Relaxed structures from a DFT study of a Si dangling bond (backed by two Si and one O) near the interface of HfO2/SiO2 on Si(001)

They can include metastable forms and reference structures, such as a clean host or a free molecule. Learned potentials proposed many of the starting structures, and made any amorphous part.

A reaction's end (FH3Hf33O130Si122, charge +1, net moment 1 μB), relaxed in r2SCAN:
289
Lattice="10.8885 0 0 0 10.8885 0 1.0762 -0.3654 37.9438" pbc="T T T"
Si 1.411 1.944 0.243
O 2.884 2.584 0.164
O 8.385 8.058 0.199
Si 9.505 9.238 0.245
Si 4.033 3.78 0.277
Si 2.041 7.012 0.346
F 1.829 0.342 0.516
Si 7.543 1.77 0.518
Si 7.274 6.909 0.475
Si 4.247 9.257 0.484
Si 9.205 3.562 0.58
Si 0.289 8.11 1.529
Si 5.721 2.752 1.63
Si 8.505 -0.016 1.678
Si 3.044 5.407 1.695
Si 8.356 5.341 1.803
Si 5.745 8.078 1.798
Si 0.092 2.776 1.899
Si 3.142 10.642 1.946
Si 4.368 1.403 3.042
Si 9.831 6.763 2.999
Si 1.597 4.136 3.088
Si 4.369 6.716 3.136
Si 1.539 9.407 3.096
Si 7.089 9.543 3.057
Si 9.804 1.229 3.182
Si 6.967 4.06 3.16
Si 5.688 -0.029 4.422
Si 2.95 2.716 4.411
Si 8.387 2.657 4.444
Si 2.967 8.092 4.444
Si 8.452 8.131 4.381
Si 0.244 5.456 4.459
Si 0.282 10.802 4.519
Si 5.684 5.407 4.551
Si 1.638 1.331 5.81
Si 7.031 1.324 5.812
Si 4.29 4.039 5.834
Si 9.765 4.047 5.785
Si 1.599 6.777 5.831
Si 7.094 6.797 5.809
Si 4.324 9.492 5.789
Si 9.77 9.454 5.822
Si 8.402 -0.048 7.144
Si 2.985 -0.026 7.177
Si 0.245 2.69 7.151
Si 5.674 2.686 7.163
Si 2.948 5.418 7.176
Si 8.425 5.41 7.172
Si 0.242 8.118 7.19
Si 5.705 8.145 7.16
Si 4.347 1.336 8.543
Si 9.753 1.323 8.5
Si 7.033 4.047 8.516
Si 1.592 4.066 8.523
Si 4.331 6.77 8.518
Si 1.604 9.49 8.522
Si 7.062 9.505 8.529
Si 9.774 6.765 8.554
Si 11.092 -0.058 9.853
Si 5.726 -0.014 9.889
Si 2.989 2.739 9.863
Si 8.379 2.671 9.87
Si 5.684 5.407 9.885
Si 11.127 5.404 9.905
Si 2.985 8.144 9.878
Si 8.402 8.136 9.901
Si 1.595 1.34 11.101
Si 9.711 4.049 11.216
Si 1.615 6.785 11.235
Si 7.021 6.78 11.247
Si 4.384 9.502 11.219
Si 7.057 1.324 11.306
Si 4.349 4.067 11.295
Si 9.738 9.5 11.289
Si 3.001 0.05 12.431
Si 11.089 2.62 12.45
Si 8.37 5.426 12.6
Si 2.995 5.482 12.621
Si 11.143 8.138 12.601
Si 5.709 8.151 12.649
Si 8.359 -0.073 12.715
Si 5.709 2.693 12.682
Si 1.555 4.01 13.722
Si 1.697 9.574 13.77
Si 9.812 1.293 13.945
Si 4.311 1.28 13.96
Si 9.763 6.784 13.953
Si 7.039 4.091 14.053
Si 4.277 6.894 14.06
Si 7.026 9.452 14.173
Si 2.648 2.492 15.082
Si 10.972 5.153 15.094
Si 0.583 0.154 15.184
Si 8.757 2.938 15.207
Si 5.869 5.743 15.324
Si 3.304 8.743 15.251
Si 5.123 10.369 15.27
Si 8.265 7.82 15.474
O 1.594 1.362 15.621
O 9.879 4.05 15.689
O 7.087 6.734 15.775
H 0.884 5.78 16.167
O 3.066 3.329 16.407
O 8.2 2.161 16.529
O 11.22 10.216 16.578
H 5.407 -0.089 16.669
O 5.1 5.41 16.718
O 2.512 8.623 16.711
O 8.934 8.096 16.95
Si 1.303 9.336 17.56
O 6.491 3.567 17.852
Si 7.863 2.72 18.014
Si 2.599 3.375 17.96
O 10.035 5.902 17.966
O 1.075 3.969 18.078
Si 5.317 4.647 18.12
Si 9.799 7.49 18.197
O 11.243 8.22 18.24
O 2.691 1.883 18.549
O 9.23 3.467 18.508
O 3.836 4.2 18.639
Si 10.507 4.492 18.644
O 1.978 10.248 18.709
O 7.417 1.524 18.975
O 5.953 5.577 19.281
Si 2.077 0.761 19.522
O 9.006 7.732 19.617
O 0.575 1.291 19.872
O 6.666 10.083 19.971
Si 7.531 0.555 20.249
O 10.729 4.769 20.209
O 9.132 0.279 20.404
Si 6.383 5.205 20.8
O 2.94 0.599 20.87
Si 10.39 1.053 21.031
O 7.828 4.551 21.073
Si 9.198 8.007 21.21
Hf 5.992 8.82 21.306
O 5.28 4.172 21.427
O 6.375 6.681 21.493
O 7.09 1.216 21.646
O 3.25 5.779 21.647
O 10.365 8.979 21.556
Hf 9.715 4.486 21.815
O 10.028 2.439 21.874
O 4.136 8.255 21.861
O 7.857 8.587 22.035
O 9.327 6.602 22.071
O 1.54 7.716 22.134
O 2.843 3.165 22.154
Si 3.883 4.386 22.178
O 11.039 0.303 22.317
Si 3.005 7.207 22.35
O 5.385 10.302 22.565
Hf 3.144 1.06 22.782
O 11.286 4.84 23.128
Hf 0.686 9.258 23.101
Hf 7.578 6.662 23.313
O 2.576 9.978 23.275
Hf 6.573 0.871 23.528
O 4.901 1.988 23.567
O 1.581 1.839 23.72
O 3.833 4.622 23.836
O 6.461 5.037 23.801
Hf 10.426 1.566 23.932
O 8.853 4.891 23.934
O 8.401 2.013 23.99
O 3.338 7.231 24.028
O 5.871 7.645 24.011
Hf 4.429 9.217 24.107
Hf 1.836 3.854 24.155
O 11.454 7.858 24.641
Hf 10.422 6.063 24.709
O 10.621 10.63 24.711
O 8.721 7.486 24.764
O 6.204 10.173 24.884
O 3.704 0.372 25.035
Hf 7.497 3.636 24.989
Hf 5.029 5.955 24.959
O 10.987 3.101 25.236
O 1.369 5.509 25.449
O 6.574 1.7 25.535
Hf 4.534 2.237 25.698
O 2.706 3.041 25.884
O 5.581 4.045 25.913
Hf 2.144 7.348 25.988
O 3.703 8.803 26.01
O 6.684 6.312 26.298
O 3.75 6.054 26.49
O 8.589 9.805 26.502
O 9.777 6.03 26.583
Hf 6.807 -0.211 26.744
O 1.439 0.807 26.826
Hf 8.286 7.622 26.755
O 1.268 9.153 26.846
Hf 10.508 10.454 26.761
O 7.985 3.794 26.885
Hf 3.007 10.51 26.872
O 9.91 1.486 27.016
Hf 0.925 2.749 27.129
O 4.675 0.93 27.334
O 6.486 8.846 27.54
Hf 6.495 4.955 27.86
O 9.964 7.981 27.994
O 1.925 6.932 28.051
O 7.253 1.169 28.178
O 10.379 3.95 28.174
Hf 8.863 2.537 28.35
O 2.226 3.824 28.302
O 4.887 3.706 28.428
Hf 3.365 5.504 28.466
O 8.01 6.21 28.516
Hf 9.943 5.894 28.716
O 5.208 6.422 28.829
O 2.757 9.751 28.838
Hf 0.821 8.549 28.95
O 10.603 10.368 28.851
Hf 5.582 1.924 29.17
O 0.91 1.901 29.32
O 7.278 3.508 29.379
Hf 5.754 8.356 29.362
O 5.393 10.51 29.63
O 3.72 1.545 29.882
O 11.049 6.981 30.098
Hf 2.339 2.999 30.174
O 9.264 1.93 30.255
O 7.368 8.226 30.348
O 2.896 5.144 30.364
Hf 10.879 0.53 30.548
Hf 3.592 10.395 30.482
O 9.508 4.728 30.678
O 4.388 8.504 30.873
O 0.909 9.403 30.863
O 5.828 2.56 31.215
Hf 7.904 3.288 31.363
O 1.934 0.9 31.565
O 1.018 3.731 31.614
Si 10.544 4.562 31.893
Si 7.69 8.445 31.913
O 3.465 3.413 32.072
O 7.065 4.975 32.073
Hf 11.14 7.914 32.105
O 9.866 0.128 32.248
O 2.367 7.254 32.24
O 9.15 7.89 32.201
O 7.437 9.996 32.272
Hf 2.478 5.227 32.417
Si 4.811 2.645 32.486
O 7.784 1.746 32.603
O 11.207 5.854 32.593
O 6.479 7.638 32.74
O 3.192 9.881 32.683
Si 8.389 0.284 32.877
Si 2.734 0.521 32.947
O 4.249 1.162 32.877
O 4.702 5.987 32.919
Hf 4.034 7.993 32.922
O 9.683 3.66 32.982
Si 6.349 5.987 33.07
O 5.434 3.357 33.824
O 11.188 8.737 33.923
O 1.891 0.86 34.253
O 2.43 5.229 34.393
O 8.254 0.095 34.506
O 7.133 5.9 34.508
Si 9.92 3.509 34.629
O 3.398 7.659 34.802
O 11.471 3.015 34.91
O 8.775 2.55 35.216
O 9.591 4.964 35.224
Si 1.902 2.104 35.288
O 3.465 2.6 35.296
Si 5.101 2.818 35.333
O 9.234 7.513 35.258
Si 10.749 8.151 35.345
Si 8.448 6.108 35.445
Si 2.434 6.483 35.404
Si 7.804 1.273 35.507
O 6.187 1.593 35.491
O 11.81 6.988 35.728
O 5.4 3.772 36.632
O 10.823 9.226 36.606
O 1.689 1.525 36.791
O 2.884 5.905 36.87
O 8.16 0.806 37.011
O 7.865 5.991 36.967
H 10.793 3.636 37.208
O 4.171 7.854 37.918

A reaction's end (FH3Hf33O130Si122, charge +1, net moment 1 μB), relaxed in HSE06:
289
Lattice="10.8885 0 0 0 10.8885 0 1.0762 -0.3654 37.9438" pbc="T T T"
O 3.017 8.254 0.002
O 2.854 2.728 0.19
O 8.325 8.111 0.243
Si 4.036 3.846 0.279
Si 9.466 9.263 0.253
Si 1.589 1.733 0.411
Si 1.996 7.033 0.366
Si 7.211 6.962 0.485
Si 4.091 9.372 0.458
Si 7.518 1.798 0.562
Si 9.184 3.574 0.615
Si 0.242 8.14 1.549
Si 2.819 0.061 1.623
Si 8.486 0.015 1.713
Si 5.678 2.774 1.658
Si 3.028 5.452 1.722
Si 8.311 5.379 1.806
Si 5.646 8.179 1.75
Si 0.1 2.758 1.862
Si 4.274 1.376 2.973
Si 9.787 6.79 2.993
Si 1.529 9.524 2.995
Si 7.04 9.568 3.04
Si 1.564 4.15 3.065
Si 4.341 6.795 3.123
Si 9.783 1.286 3.19
Si 6.925 4.099 3.156
Si 5.633 0.023 4.382
Si 2.931 2.733 4.381
Si 8.351 2.702 4.44
Si 0.214 5.482 4.441
Si 2.914 8.186 4.388
Si 8.407 8.161 4.372
Si 5.643 5.46 4.537
Si 0.258 10.829 4.496
Si 1.606 1.367 5.782
Si 6.982 1.358 5.775
Si 4.252 4.076 5.799
Si 9.734 4.086 5.768
Si 1.569 6.839 5.774
Si 7.058 6.831 5.797
Si 4.288 9.54 5.755
Si 9.737 9.492 5.791
Si 8.363 -0.008 7.113
Si 0.214 2.723 7.131
Si 5.638 2.724 7.138
Si 2.91 5.468 7.135
Si 5.663 8.187 7.136
Si 2.953 0.013 7.158
Si 8.393 5.444 7.161
Si 0.207 8.153 7.163
Si 4.314 1.375 8.517
Si 9.716 1.357 8.468
Si 1.561 4.11 8.484
Si 7 4.078 8.49
Si 4.295 6.806 8.484
Si 9.743 6.803 8.529
Si 1.572 9.524 8.49
Si 7.028 9.542 8.496
Si 11.056 -0.026 9.825
Si 2.954 2.781 9.835
Si 5.694 0.021 9.866
Si 8.347 2.702 9.851
Si 5.648 5.442 9.858
Si 11.098 5.439 9.882
Si 2.952 8.178 9.854
Si 8.367 8.172 9.875
Si 1.562 1.374 11.062
Si 9.684 4.082 11.186
Si 1.586 6.818 11.207
Si 6.987 6.812 11.213
Si 4.356 9.53 11.19
Si 7.026 1.354 11.28
Si 4.317 4.102 11.264
Si 9.705 9.533 11.256
Si 2.968 0.084 12.4
Si 11.061 2.649 12.428
Si 2.966 5.516 12.598
Si 8.338 5.458 12.573
Si 5.682 8.178 12.631
Si 11.108 8.169 12.571
Si 8.328 -0.046 12.69
Si 5.676 2.726 12.653
Si 1.529 4.042 13.692
Si 1.67 9.599 13.731
Si 4.279 1.31 13.924
Si 9.783 1.317 13.913
Si 9.731 6.814 13.92
Si 7.01 4.119 14.017
Si 4.252 6.919 14.04
Si 7.004 9.475 14.146
Si 2.619 2.522 15.06
Si 10.936 5.178 15.061
Si 0.559 0.178 15.155
Si 8.723 2.958 15.182
Si 3.279 8.775 15.216
Si 5.098 10.4 15.229
Si 5.85 5.764 15.313
Si 8.246 7.844 15.463
O 1.561 1.391 15.568
O 9.839 4.077 15.634
O 7.062 6.764 15.736
H 0.834 5.798 16.145
O 3.031 3.339 16.392
O 8.173 2.185 16.503
O 11.21 10.245 16.547
H 5.381 -0.06 16.627
O 5.112 5.414 16.713
O 2.495 8.66 16.674
O 8.915 8.098 16.939
Si 1.291 9.368 17.534
Si 2.575 3.393 17.949
O 6.468 3.552 17.854
Si 7.853 2.725 18.001
O 10.038 5.927 17.971
O 1.059 3.998 18.065
Si 5.311 4.647 18.119
Si 9.792 7.512 18.192
O 11.23 8.252 18.203
O 2.655 1.907 18.544
O 9.214 3.495 18.463
O 3.821 4.212 18.612
Si 10.492 4.51 18.642
O 1.97 10.274 18.679
O 7.443 1.521 18.964
O 5.947 5.562 19.285
Si 2.062 0.774 19.519
O 9.018 7.758 19.616
O 11.446 1.275 19.881
O 6.657 10.09 19.967
Si 7.524 0.558 20.25
O 10.701 4.75 20.207
O 9.121 0.276 20.424
Si 6.377 5.199 20.809
O 2.932 0.611 20.857
Si 10.381 1.044 21.049
O 7.816 4.542 21.083
Si 9.194 8.002 21.217
Hf 5.99 8.816 21.301
O 5.268 4.178 21.436
O 6.372 6.676 21.494
O 7.071 1.218 21.639
O 10.359 8.959 21.594
O 3.243 5.78 21.668
Hf 9.705 4.478 21.83
O 10.027 2.43 21.886
O 4.145 8.248 21.867
O 7.85 8.576 22.03
O 9.309 6.589 22.06
O 1.552 7.725 22.146
O 2.846 3.169 22.172
Si 3.879 4.392 22.198
O 11.028 0.293 22.329
Si 3.012 7.211 22.368
O 5.404 10.281 22.577
Hf 3.135 1.058 22.777
O 11.271 4.823 23.145
Hf 0.693 9.253 23.123
Hf 7.572 6.657 23.323
O 2.588 9.981 23.275
Hf 6.574 0.866 23.53
O 4.887 1.958 23.575
O 1.578 1.838 23.714
O 3.833 4.624 23.85
O 6.465 5.032 23.824
Hf 10.43 1.562 23.947
O 8.849 4.884 23.938
O 8.4 2.006 24
O 3.345 7.236 24.04
O 5.874 7.631 24.036
Hf 4.435 9.216 24.127
Hf 1.837 3.849 24.175
Hf 10.42 6.051 24.727
O 11.456 7.847 24.655
O 10.636 10.632 24.731
O 8.722 7.458 24.779
O 6.214 10.173 24.894
Hf 7.493 3.628 25.014
Hf 5.036 5.94 24.988
O 3.706 0.35 25.063
O 10.999 3.083 25.256
O 6.57 1.697 25.528
O 1.37 5.503 25.452
Hf 4.532 2.21 25.707
O 2.707 3.025 25.889
O 5.578 4.028 25.93
Hf 2.149 7.335 26.006
O 3.703 8.793 26.024
O 6.692 6.288 26.328
O 3.748 6.046 26.506
O 8.606 9.783 26.517
O 9.781 6.013 26.603
Hf 6.824 -0.23 26.755
Hf 8.297 7.598 26.78
Hf 10.524 10.447 26.785
O 1.453 0.791 26.858
O 7.979 3.771 26.91
O 1.276 9.138 26.869
Hf 3.016 10.489 26.909
O 9.926 1.474 27.042
Hf 0.932 2.729 27.156
O 4.685 0.917 27.347
O 6.506 8.838 27.564
Hf 6.505 4.936 27.895
O 9.971 7.947 28.018
O 1.932 6.914 28.063
O 7.255 1.154 28.182
O 10.381 3.929 28.202
O 2.237 3.801 28.319
Hf 8.866 2.514 28.376
O 4.903 3.695 28.468
Hf 3.372 5.486 28.488
O 8.022 6.188 28.544
Hf 9.954 5.875 28.74
O 5.211 6.414 28.845
O 2.77 9.727 28.869
O 10.619 10.342 28.867
Hf 0.829 8.527 28.969
Hf 5.589 1.895 29.198
O 0.92 1.883 29.362
O 7.292 3.48 29.41
Hf 5.768 8.349 29.392
O 5.396 10.495 29.646
O 3.727 1.52 29.905
O 11.059 6.955 30.113
Hf 2.355 2.986 30.2
O 9.262 1.883 30.267
O 2.89 5.124 30.375
O 7.377 8.229 30.381
Hf 3.601 10.377 30.52
Hf 10.889 0.5 30.577
O 9.541 4.655 30.766
O 4.417 8.498 30.905
O 0.911 9.373 30.879
O 5.856 2.498 31.247
Hf 7.926 3.251 31.393
O 1.941 0.86 31.61
O 1.069 3.701 31.667
Si 7.717 8.424 31.945
Si 10.589 4.507 31.973
O 3.516 3.405 32.06
O 7.076 4.929 32.099
Hf 11.164 7.875 32.127
O 9.176 7.865 32.205
O 9.884 0.106 32.276
O 2.406 7.229 32.264
O 7.467 9.967 32.328
Hf 2.522 5.204 32.45
Si 4.829 2.607 32.51
O 7.827 1.725 32.643
O 11.248 5.826 32.614
O 3.214 9.853 32.705
O 6.517 7.601 32.765
Si 8.418 0.261 32.925
O 4.244 1.137 32.896
Si 2.74 0.485 32.994
O 4.738 5.968 32.957
Hf 4.066 7.972 32.96
O 9.795 3.602 33.096
Si 6.385 5.954 33.099
O 5.426 3.314 33.855
O 11.196 8.709 33.937
O 1.921 0.79 34.319
O 2.438 5.217 34.42
O 7.192 5.849 34.518
O 8.28 0.077 34.551
Si 9.997 3.443 34.744
O 3.423 7.635 34.826
O 11.518 2.891 35.114
O 8.81 2.511 35.279
O 9.637 4.909 35.313
O 9.269 7.459 35.271
Si 1.959 1.954 35.448
O 3.493 2.524 35.365
Si 5.116 2.787 35.373
Si 2.452 6.47 35.429
Si 10.763 8.133 35.362
O 6.218 1.585 35.531
Si 8.489 6.059 35.475
Si 7.825 1.247 35.557
O 11.84 6.997 35.759
O 5.43 3.788 36.633
O 10.801 9.215 36.615
O 1.866 1.258 36.917
O 2.884 5.901 36.902
O 7.866 5.994 36.982
O 8.17 0.798 37.066
F 5.838 9.601 37.086
H 10.753 3.642 37.238

A reaction's end (FH3Hf33O130Si122, charge +1, net moment 1 μB), relaxed in HSE06:
289
Lattice="10.8885 0 0 0 10.8885 0 1.0762 -0.3654 37.9438" pbc="T T T"
O 3.092 8.227 0.004
O 2.881 2.594 0.195
O 8.387 8.054 0.229
Si 1.415 1.952 0.27
Si 4.036 3.781 0.294
Si 9.505 9.23 0.262
Si 2.042 7.016 0.358
Si 7.538 1.764 0.542
Si 7.275 6.906 0.492
Si 4.25 9.252 0.511
F 1.866 0.355 0.575
Si 9.195 3.549 0.611
Si 0.287 8.104 1.543
Si 5.716 2.748 1.648
Si 3.041 5.408 1.706
Si 8.502 10.863 1.692
Si 8.352 5.337 1.819
Si 5.746 8.067 1.815
Si 0.084 2.773 1.922
Si 3.127 10.642 1.959
Si 9.828 6.759 3.009
Si 4.362 1.402 3.056
Si 1.595 4.136 3.098
Si 4.367 6.711 3.148
Si 1.532 9.399 3.112
Si 7.086 9.538 3.068
Si 9.799 1.22 3.195
Si 6.961 4.057 3.172
Si 5.683 -0.032 4.426
Si 2.945 2.714 4.417
Si 8.383 2.653 4.447
Si 8.448 8.126 4.387
Si 0.24 5.453 4.466
Si 2.964 8.088 4.45
Si 0.277 10.795 4.53
Si 5.679 5.402 4.561
Si 1.634 1.328 5.813
Si 7.027 1.319 5.812
Si 4.285 4.034 5.84
Si 9.761 4.043 5.785
Si 1.597 6.774 5.833
Si 7.091 6.793 5.812
Si 9.765 9.448 5.827
Si 4.321 9.489 5.791
Si 8.398 -0.051 7.141
Si 0.241 2.687 7.149
Si 2.983 -0.029 7.175
Si 5.671 2.68 7.161
Si 2.944 5.414 7.176
Si 8.422 5.405 7.17
Si 0.24 8.114 7.189
Si 5.702 8.142 7.157
Si 4.344 1.332 8.54
Si 9.749 1.32 8.494
Si 7.03 4.043 8.509
Si 1.588 4.062 8.517
Si 4.327 6.768 8.511
Si 9.771 6.761 8.55
Si 1.602 9.487 8.516
Si 7.059 9.502 8.523
Si 11.088 -0.062 9.841
Si 5.723 -0.018 9.88
Si 2.985 2.737 9.852
Si 8.376 2.668 9.861
Si 5.68 5.404 9.873
Si 11.126 5.4 9.897
Si 2.983 8.143 9.869
Si 8.399 8.133 9.889
Si 1.591 1.337 11.085
Si 9.709 4.046 11.203
Si 1.613 6.783 11.221
Si 7.016 6.777 11.23
Si 4.382 9.499 11.208
Si 7.054 1.321 11.294
Si 4.346 4.066 11.28
Si 9.735 9.497 11.273
Si 2.999 0.049 12.411
Si 11.085 2.616 12.431
Si 8.366 5.426 12.577
Si 2.995 5.482 12.604
Si 5.708 8.147 12.632
Si 11.139 8.136 12.58
Si 8.356 -0.077 12.696
Si 5.705 2.692 12.662
Si 1.554 4.009 13.696
Si 1.696 9.571 13.746
Si 4.307 1.279 13.938
Si 9.808 1.289 13.924
Si 9.757 6.783 13.928
Si 7.036 4.092 14.025
Si 4.278 6.892 14.045
Si 7.026 9.445 14.15
Si 2.644 2.492 15.058
Si 10.963 5.148 15.059
Si 0.584 0.153 15.155
Si 8.748 2.936 15.179
Si 3.306 8.746 15.222
Si 5.124 10.365 15.236
Si 5.874 5.741 15.305
Si 8.265 7.819 15.455
O 1.589 1.363 15.579
O 9.868 4.049 15.645
O 7.088 6.735 15.746
H 0.865 5.768 16.142
O 3.05 3.323 16.387
O 8.192 2.169 16.504
H 5.409 -0.098 16.635
O 11.23 10.222 16.551
O 5.12 5.399 16.702
O 2.522 8.637 16.685
O 8.935 8.09 16.931
Si 1.313 9.347 17.533
Si 2.591 3.379 17.939
O 6.487 3.552 17.852
Si 7.867 2.719 17.992
O 10.049 5.914 17.962
O 1.075 3.983 18.066
Si 5.32 4.639 18.106
Si 9.809 7.501 18.18
O 11.25 8.232 18.209
O 2.671 1.893 18.538
O 9.228 3.482 18.471
O 3.835 4.197 18.609
Si 10.507 4.499 18.629
O 1.983 10.256 18.686
O 7.446 1.519 18.957
O 5.948 5.563 19.273
Si 2.069 0.764 19.506
O 9.03 7.75 19.605
O 0.564 1.272 19.864
O 6.662 10.091 19.957
Si 7.529 0.558 20.238
O 10.712 4.751 20.197
O 9.125 0.275 20.417
Si 6.372 5.203 20.795
O 2.932 0.612 20.853
Si 10.387 1.048 21.03
O 7.813 4.554 21.082
Si 9.198 8.003 21.201
Hf 5.989 8.818 21.284
O 5.266 4.182 21.427
O 6.361 6.68 21.482
O 7.076 1.22 21.628
O 10.353 8.97 21.587
O 3.241 5.79 21.656
Hf 9.706 4.485 21.808
O 10.028 2.434 21.87
O 4.142 8.26 21.865
O 7.848 8.572 22.011
O 9.316 6.595 22.053
O 1.548 7.733 22.136
O 2.838 3.18 22.16
Si 3.875 4.398 22.183
O 11.038 0.304 22.315
Si 3.008 7.219 22.356
O 5.41 10.284 22.563
Hf 3.127 1.069 22.765
O 11.266 4.834 23.132
Hf 0.691 9.265 23.108
Hf 7.569 6.661 23.301
O 2.586 9.99 23.268
Hf 6.57 0.875 23.513
O 4.885 1.969 23.556
O 1.573 1.852 23.707
O 3.83 4.63 23.838
O 6.458 5.041 23.812
Hf 10.426 1.576 23.924
O 8.844 4.896 23.928
O 8.396 2.02 23.986
O 3.339 7.242 24.029
O 5.87 7.64 24.019
Hf 4.435 9.223 24.106
Hf 1.831 3.863 24.159
O 11.451 7.864 24.643
Hf 10.414 6.068 24.706
O 10.626 10.648 24.715
O 8.714 7.474 24.758
O 6.203 10.187 24.885
O 3.697 0.373 25.049
Hf 7.49 3.642 24.995
Hf 5.029 5.954 24.97
O 10.99 3.097 25.239
O 1.362 5.519 25.438
O 6.564 1.711 25.514
Hf 4.526 2.231 25.684
O 2.7 3.044 25.879
O 5.575 4.046 25.919
Hf 2.142 7.352 25.99
O 3.694 8.81 26.006
O 6.68 6.313 26.31
O 3.742 6.062 26.494
O 8.596 9.805 26.5
O 9.773 6.037 26.582
Hf 6.816 -0.205 26.739
O 1.442 0.81 26.841
Hf 8.289 7.619 26.755
Hf 10.515 10.467 26.764
O 7.973 3.794 26.894
O 1.268 9.159 26.854
Hf 3.007 10.511 26.882
O 9.916 1.494 27.031
Hf 0.923 2.75 27.135
O 4.675 0.945 27.332
O 6.497 8.861 27.548
Hf 6.496 4.961 27.871
O 9.965 7.973 27.999
O 1.922 6.933 28.05
O 7.247 1.181 28.169
O 10.376 3.954 28.178
O 2.227 3.823 28.307
Hf 8.86 2.544 28.357
O 4.892 3.724 28.452
Hf 3.364 5.506 28.47
O 8.012 6.214 28.519
Hf 9.945 5.901 28.717
O 5.201 6.437 28.831
O 2.76 9.75 28.849
O 10.606 10.366 28.851
Hf 11.708 8.551 28.951
Hf 5.581 1.929 29.173
O 0.909 1.905 29.34
O 7.278 3.506 29.392
Hf 5.76 8.369 29.369
O 5.388 10.516 29.625
O 3.724 1.549 29.891
O 11.048 6.985 30.101
Hf 2.341 3.005 30.182
O 9.254 1.921 30.255
O 2.886 5.141 30.365
O 7.368 8.244 30.362
Hf 3.596 10.402 30.49
Hf 10.875 0.528 30.551
O 9.52 4.71 30.703
O 4.404 8.521 30.886
O 0.896 9.402 30.865
O 5.838 2.549 31.23
Hf 7.91 3.285 31.375
O 1.937 0.891 31.574
O 1.035 3.731 31.634
Si 10.559 4.554 31.914
Si 7.701 8.452 31.922
O 3.482 3.424 32.068
O 7.074 4.968 32.098
Hf 11.146 7.911 32.111
O 2.382 7.257 32.248
O 9.159 7.897 32.199
O 9.872 0.134 32.256
O 7.45 9.997 32.296
Hf 2.49 5.232 32.424
Si 4.814 2.644 32.493
O 7.802 1.748 32.618
O 11.223 5.853 32.591
O 6.498 7.639 32.749
O 3.201 9.886 32.689
Si 8.402 0.288 32.893
O 4.242 1.168 32.883
O 4.722 5.999 32.933
Hf 4.047 7.997 32.931
Si 2.735 0.52 32.956
O 9.712 3.659 33.014
Si 6.367 5.992 33.085
O 5.426 3.346 33.839
O 11.185 8.727 33.934
O 1.896 0.859 34.263
O 2.443 5.245 34.398
O 8.265 0.098 34.521
O 7.149 5.908 34.523
Si 9.937 3.503 34.657
O 3.415 7.669 34.811
O 11.485 3.007 34.952
O 8.795 2.541 35.235
Si 1.912 2.087 35.313
O 3.472 2.581 35.319
Si 5.106 2.806 35.347
O 9.593 4.953 35.255
O 9.25 7.5 35.279
Si 2.453 6.495 35.411
Si 10.76 8.147 35.359
Si 7.816 1.272 35.523
O 6.201 1.593 35.5
Si 8.458 6.104 35.466
O 11.831 6.997 35.739
O 5.402 3.756 36.649
O 10.826 9.214 36.625
O 1.709 1.498 36.813
O 2.898 5.92 36.878
O 8.16 0.813 37.031
O 7.868 5.995 36.983
H 10.782 3.611 37.236
